Relaxed structures from a DFT study of the Σ5 (210)[001] symmetric tilt grain boundary in rock-salt MgO

They can include metastable forms and reference structures, such as a clean host or a free molecule. Learned potentials proposed many of the starting structures, and made any amorphous part.

One form of the boundary (33 Mg and 33 O atoms), relaxed in r2SCAN:
66
Lattice="4.2038 0 0 -2.1019 4.7 0 0 -2.8296 33.0102" pbc="T T T"
Mg 0 1.41 0.467
O 2.102 1.411 0.467
Mg 0 4.232 1.41
O 2.102 4.231 1.408
O 0 2.346 2.357
Mg 2.102 2.344 2.355
Mg 0 0.477 3.284
O 2.102 0.479 3.29
Mg 0 3.297 4.212
O 2.102 3.285 4.202
O 0 1.412 5.256
Mg 2.102 1.407 5.269
Mg 0 -0.482 6.006
O 2.102 -0.449 6.045
Mg 0 2.544 7.031
O 2.102 2.506 7.029
O 0 2.502 9.005
Mg 2.102 2.54 9.003
O 0 -0.454 9.991
Mg 2.102 -0.487 10.029
Mg 0 1.402 10.765
O 2.102 1.407 10.779
O 0 3.28 11.833
Mg 2.102 3.292 11.824
O 0 0.474 12.745
Mg 2.102 0.471 12.751
Mg 0 2.339 13.68
O 2.102 2.341 13.679
Mg 0 -0.473 14.625
O 2.102 -0.474 14.628
O 0 1.406 15.566
Mg 2.102 1.405 15.567
O 0 -1.415 16.505
Mg 2.102 -1.415 16.505
Mg 0 0.466 17.444
O 2.102 0.465 17.445
O 0 2.345 18.383
Mg 2.102 2.343 18.385
O 0 -0.47 19.331
Mg 2.102 -0.468 19.33
Mg 0 1.399 20.259
O 2.102 1.396 20.265
Mg 0 -1.422 21.186
O 2.102 -1.41 21.177
O 0 0.464 22.231
Mg 2.102 0.469 22.245
O 2.102 2.325 23.019
Mg 0 2.358 22.981
Mg 0 -0.67 24.007
O 2.102 -0.631 24.005
Mg 2.102 -0.674 25.979
O 0 -0.636 25.981
O 0 2.319 26.965
Mg 2.102 2.352 27.004
Mg 0 0.463 27.741
O 2.102 0.458 27.754
O 0 -1.415 28.808
Mg 2.102 -1.427 28.799
O 0 1.391 29.72
Mg 2.102 1.394 29.726
Mg 0 -0.473 30.655
O 2.102 -0.475 30.653
O 0 -2.36 31.602
Mg 2.102 -2.362 31.6
O 0 0.459 32.543
Mg 2.102 0.461 32.543

One form of the boundary (32 Mg and 32 O atoms), relaxed in r2SCAN:
64
Lattice="4.2038 0 0 -2.1019 4.7 0 -2.1019 2.8265 32.0703" pbc="T T T"
O 0 1.41 0.469
Mg 2.102 1.413 0.472
O 0 4.226 1.415
Mg 2.102 4.224 1.414
Mg 0 2.357 2.344
O 2.102 2.359 2.351
O 0 0.465 3.262
Mg 2.102 0.477 3.272
O 0 3.292 4.316
Mg 2.102 3.287 4.33
Mg 0 1.398 5.066
O 2.102 1.431 5.105
O -2.102 4.386 6.089
Mg 0 4.425 6.092
Mg -2.102 4.428 8.063
O 0 4.39 8.066
O 0 1.435 9.05
Mg 2.102 1.401 9.089
Mg 0 3.291 9.826
O 2.102 3.295 9.839
Mg -2.102 5.181 10.884
O 0 5.169 10.893
O 0 2.363 11.805
Mg 2.102 2.36 11.811
O -2.102 4.229 12.738
Mg 0 4.227 12.74
Mg 0 1.416 13.685
O 2.102 1.414 13.688
O 0 3.294 14.626
Mg 2.102 3.293 14.627
O -2.102 5.173 15.563
Mg 0 5.173 15.564
Mg 0 2.353 16.506
O 2.102 2.354 16.508
Mg -2.102 4.234 17.444
O 0 4.233 17.444
O -2.102 6.112 18.383
Mg 0 6.111 18.385
Mg 0 3.299 19.331
O 2.102 3.297 19.332
Mg -2.102 5.167 20.259
O 0 5.164 20.266
Mg 2.102 2.345 21.187
O 0 2.358 21.177
O -2.102 4.231 22.231
Mg 0 4.236 22.245
Mg -2.102 6.125 22.981
O 0 6.092 23.021
O 0 3.137 24.005
Mg 2.102 3.098 24.007
Mg 0 3.101 25.978
O 2.102 3.14 25.981
O -2.102 6.095 26.965
Mg 0 6.129 27.004
Mg -2.102 4.239 27.741
O 0 4.234 27.755
Mg -2.102 7.049 28.799
O 0 7.061 28.808
O -2.102 5.167 29.719
Mg 0 5.17 29.726
Mg -2.102 3.302 30.656
O 0 3.3 30.655
Mg -2.102 6.114 31.599
O 0 6.116 31.602

The boundary's supercell (165 Mg and 165 O atoms), relaxed in r2SCAN:
330
Lattice="10.5094 -4.7 0 0 9.3999 0 0 -2.8296 33.0102" pbc="T T T"
O 8.407 -3.289 0.467
Mg 0 1.41 0.467
O 2.102 1.411 0.467
Mg 4.204 1.41 0.467
O 6.306 1.411 0.467
Mg 8.408 1.409 0.467
O 0 6.111 0.467
Mg 2.102 6.109 0.467
O 4.204 6.111 0.467
Mg 6.306 6.109 0.467
Mg 2.102 -0.468 1.41
O 4.204 -0.469 1.408
Mg 6.306 -0.468 1.41
O 8.408 -0.469 1.408
Mg 0 4.232 1.41
O 2.102 4.231 1.408
Mg 4.204 4.232 1.41
O 6.306 4.23 1.408
Mg 8.408 4.232 1.41
O 0 8.93 1.408
O 6.306 -2.355 2.357
Mg 8.408 -2.356 2.356
O 0 2.345 2.357
Mg 2.102 2.344 2.356
O 4.204 2.345 2.357
Mg 6.306 2.344 2.356
O 8.407 2.345 2.357
Mg 0 7.043 2.355
O 2.102 7.045 2.357
Mg 4.204 7.043 2.356
Mg 0 0.476 3.284
O 2.102 0.479 3.29
Mg 4.204 0.476 3.284
O 6.306 0.479 3.29
Mg 8.408 0.476 3.284
O 0 5.179 3.29
Mg 2.102 5.176 3.284
O 4.204 5.179 3.29
Mg 6.306 5.176 3.284
O 8.407 5.179 3.29
O 4.204 -1.415 4.202
Mg 6.306 -1.403 4.212
O 8.408 -1.415 4.202
Mg 0 3.297 4.212
O 2.102 3.285 4.202
Mg 4.204 3.297 4.212
O 6.306 3.285 4.202
Mg 8.408 3.297 4.212
O 0 7.985 4.202
Mg 2.102 7.997 4.212
Mg 8.408 -3.294 5.27
O 0 1.411 5.256
Mg 2.102 1.406 5.27
O 4.204 1.411 5.256
Mg 6.306 1.406 5.27
O 8.407 1.411 5.256
Mg 0 6.106 5.27
O 2.102 6.111 5.256
Mg 4.204 6.106 5.27
O 6.306 6.111 5.256
Mg 0 -0.483 6.006
Mg 4.204 -0.483 6.006
Mg 8.408 -0.483 6.006
O 2.102 -0.45 6.045
O 6.306 -0.45 6.045
Mg 2.102 4.217 6.006
Mg 6.306 4.217 6.006
O 0 4.25 6.045
O 4.204 4.25 6.045
O 8.408 4.25 6.045
O 4.204 -2.194 7.029
Mg 6.306 -2.156 7.032
O 8.408 -2.194 7.029
Mg 0 2.544 7.032
O 2.102 2.506 7.029
Mg 4.204 2.544 7.032
O 6.306 2.506 7.029
Mg 8.408 2.544 7.032
O 0 7.206 7.029
Mg 2.102 7.244 7.032
Mg 4.204 -2.159 9.003
O 6.306 -2.198 9.005
Mg 8.408 -2.159 9.003
O 0 2.502 9.006
Mg 2.102 2.541 9.003
O 4.204 2.502 9.005
Mg 6.306 2.541 9.003
O 8.407 2.503 9.006
Mg 0 7.241 9.003
O 2.102 7.202 9.006
O 0 -0.453 9.99
Mg 2.102 -0.486 10.03
O 4.204 -0.453 9.99
Mg 6.306 -0.487 10.029
O 8.408 -0.454 9.99
Mg 0 4.214 10.03
O 2.102 4.247 9.991
Mg 4.204 4.213 10.03
O 6.306 4.246 9.99
Mg 8.408 4.214 10.03
Mg 6.306 -3.297 10.766
O 8.408 -3.292 10.779
Mg 0 1.403 10.766
O 2.102 1.408 10.779
Mg 4.204 1.403 10.766
O 6.306 1.407 10.779
Mg 8.407 1.403 10.766
O 0 6.108 10.779
Mg 2.102 6.103 10.766
O 4.204 6.107 10.779
O 2.102 -1.419 11.833
Mg 4.204 -1.407 11.824
O 6.306 -1.42 11.833
Mg 8.408 -1.407 11.824
O 0 3.28 11.833
Mg 2.102 3.293 11.824
O 4.204 3.281 11.833
Mg 6.306 3.293 11.824
O 8.408 3.281 11.833
Mg 0 7.993 11.824
O 0 0.475 12.745
O 4.204 0.475 12.745
O 8.408 0.474 12.745
O 2.102 5.175 12.745
O 6.306 5.175 12.745
Mg 8.408 -4.228 12.751
Mg 2.102 0.472 12.751
Mg 6.306 0.472 12.751
Mg 0 5.172 12.751
Mg 4.204 5.172 12.751
O 4.204 -2.359 13.679
Mg 6.306 -2.361 13.68
O 8.408 -2.359 13.679
Mg 0 2.339 13.68
O 2.102 2.341 13.679
Mg 4.204 2.339 13.68
O 6.306 2.341 13.679
Mg 8.408 2.339 13.68
O 0 7.041 13.679
Mg 2.102 7.039 13.68
Mg 0 -0.472 14.625
O 2.102 -0.474 14.627
Mg 4.204 -0.472 14.625
O 6.306 -0.474 14.627
Mg 8.408 -0.472 14.625
O 0 4.226 14.627
Mg 2.102 4.228 14.625
O 4.204 4.226 14.627
Mg 6.306 4.228 14.625
O 8.408 4.226 14.628
O 6.306 -3.294 15.565
Mg 8.408 -3.295 15.567
O 0 1.406 15.565
Mg 2.102 1.405 15.567
O 4.204 1.406 15.565
Mg 6.306 1.405 15.567
O 8.408 1.406 15.566
Mg 0 6.105 15.567
O 2.102 6.106 15.565
Mg 4.204 6.105 15.567
O 0 -1.415 16.505
Mg 2.102 -1.415 16.505
O 4.204 -1.415 16.505
Mg 6.306 -1.415 16.505
O 8.408 -1.415 16.505
Mg 0 3.285 16.505
O 2.102 3.285 16.505
Mg 4.204 3.285 16.505
O 6.306 3.285 16.505
Mg 8.407 3.285 16.505
Mg 6.306 -4.234 17.444
O 8.408 -4.236 17.445
Mg 0 0.466 17.444
O 2.102 0.464 17.445
Mg 4.204 0.466 17.444
O 6.306 0.464 17.445
Mg 8.408 0.466 17.444
O 0 5.164 17.445
Mg 2.102 5.166 17.444
O 4.204 5.164 17.445
O 2.102 -2.356 18.383
Mg 4.204 -2.357 18.385
O 6.306 -2.356 18.383
Mg 8.408 -2.357 18.385
O 0 2.345 18.383
Mg 2.102 2.343 18.385
O 4.204 2.345 18.383
Mg 6.306 2.343 18.385
O 8.408 2.345 18.383
Mg 0 7.043 18.385
Mg 8.408 -5.169 19.33
O 0 -0.471 19.331
Mg 2.102 -0.469 19.33
O 4.204 -0.471 19.331
Mg 6.306 -0.469 19.33
O 8.408 -0.471 19.331
Mg 0 4.231 19.33
O 2.102 4.229 19.331
Mg 4.204 4.231 19.33
O 6.306 4.229 19.331
O 4.204 -3.304 20.265
Mg 6.306 -3.302 20.259
O 8.408 -3.304 20.265
Mg 0 1.398 20.259
O 2.102 1.396 20.265
Mg 4.204 1.398 20.259
O 6.306 1.396 20.265
Mg 8.408 1.398 20.259
O 0 6.096 20.265
Mg 2.102 6.098 20.259
Mg 0 -1.423 21.186
O 2.102 -1.41 21.177
Mg 4.204 -1.423 21.186
O 6.306 -1.41 21.177
Mg 8.408 -1.423 21.186
O 0 3.29 21.177
Mg 2.102 3.277 21.186
O 4.204 3.29 21.177
Mg 6.306 3.277 21.186
O 8.408 3.29 21.177
O 6.306 -4.237 22.231
Mg 8.408 -4.232 22.244
O 0 0.463 22.231
Mg 2.102 0.468 22.244
O 4.204 0.463 22.231
Mg 6.306 0.468 22.245
O 8.408 0.463 22.231
Mg 0 5.168 22.244
O 2.102 5.163 22.231
Mg 4.204 5.168 22.244
O 4.204 -2.376 23.02
O 8.408 -2.376 23.02
Mg 2.102 -2.343 22.981
Mg 6.306 -2.343 22.981
O 2.102 2.324 23.02
O 6.306 2.324 23.02
Mg 0 2.357 22.981
Mg 4.204 2.357 22.981
Mg 8.408 2.357 22.981
O 0 7.024 23.02
O 8.408 -5.332 24.005
Mg 0 -0.67 24.007
Mg 4.204 -0.67 24.007
Mg 8.408 -0.671 24.007
O 2.102 -0.632 24.005
O 6.306 -0.632 24.005
Mg 2.102 4.03 24.007
Mg 6.306 4.029 24.007
O 0 4.068 24.005
O 4.204 4.068 24.005
Mg 8.408 -5.373 25.978
Mg 2.102 -0.673 25.978
Mg 6.306 -0.674 25.978
O 0 -0.635 25.981
O 4.204 -0.635 25.981
O 8.408 -0.636 25.981
Mg 0 4.026 25.978
Mg 4.204 4.026 25.978
O 2.102 4.065 25.981
O 6.306 4.064 25.981
O 2.102 -2.38 26.965
O 6.306 -2.38 26.965
Mg 4.204 -2.347 27.004
Mg 8.408 -2.347 27.004
O 0 2.32 26.965
O 4.204 2.32 26.965
O 8.408 2.32 26.965
Mg 2.102 2.353 27.004
Mg 6.306 2.353 27.004
Mg 0 7.053 27.004
Mg 6.306 -4.236 27.74
Mg 0 0.464 27.74
Mg 4.204 0.464 27.74
Mg 8.408 0.464 27.74
Mg 2.102 5.164 27.74
O 4.204 -4.241 27.754
O 8.408 -4.241 27.754
O 2.102 0.459 27.754
O 6.306 0.459 27.754
O 0 5.159 27.754
Mg 8.408 -6.126 28.798
O 0 -1.414 28.808
Mg 2.102 -1.427 28.799
O 4.204 -1.414 28.808
Mg 6.306 -1.426 28.798
O 8.408 -1.414 28.808
Mg 0 3.274 28.798
O 2.102 3.285 28.808
Mg 4.204 3.274 28.798
O 6.306 3.285 28.808
O 2.102 -3.309 29.72
Mg 4.204 -3.306 29.726
O 6.306 -3.309 29.72
Mg 8.408 -3.306 29.726
O 0 1.391 29.72
Mg 2.102 1.394 29.726
O 4.204 1.391 29.72
Mg 6.306 1.394 29.726
O 8.407 1.391 29.72
Mg 0 6.094 29.726
Mg 6.306 -5.173 30.655
O 8.408 -5.175 30.653
Mg 0 -0.473 30.655
O 2.102 -0.475 30.653
Mg 4.204 -0.473 30.655
O 6.306 -0.475 30.653
Mg 8.408 -0.473 30.655
O 0 4.225 30.653
Mg 2.102 4.227 30.655
O 4.204 4.225 30.653
O 0 -2.36 31.602
Mg 2.102 -2.362 31.6
O 4.204 -2.36 31.602
Mg 6.306 -2.362 31.6
O 8.408 -2.36 31.602
Mg 0 2.338 31.6
O 2.102 2.34 31.602
Mg 4.204 2.338 31.6
O 6.306 2.34 31.602
Mg 8.408 2.338 31.6
Mg 4.204 -4.239 32.543
O 6.306 -4.241 32.543
Mg 8.408 -4.239 32.543
O 0 0.459 32.543
Mg 2.102 0.461 32.543
O 4.204 0.459 32.543
Mg 6.306 0.461 32.543
O 8.407 0.459 32.543
Mg 0 5.161 32.543
O 2.102 5.159 32.543
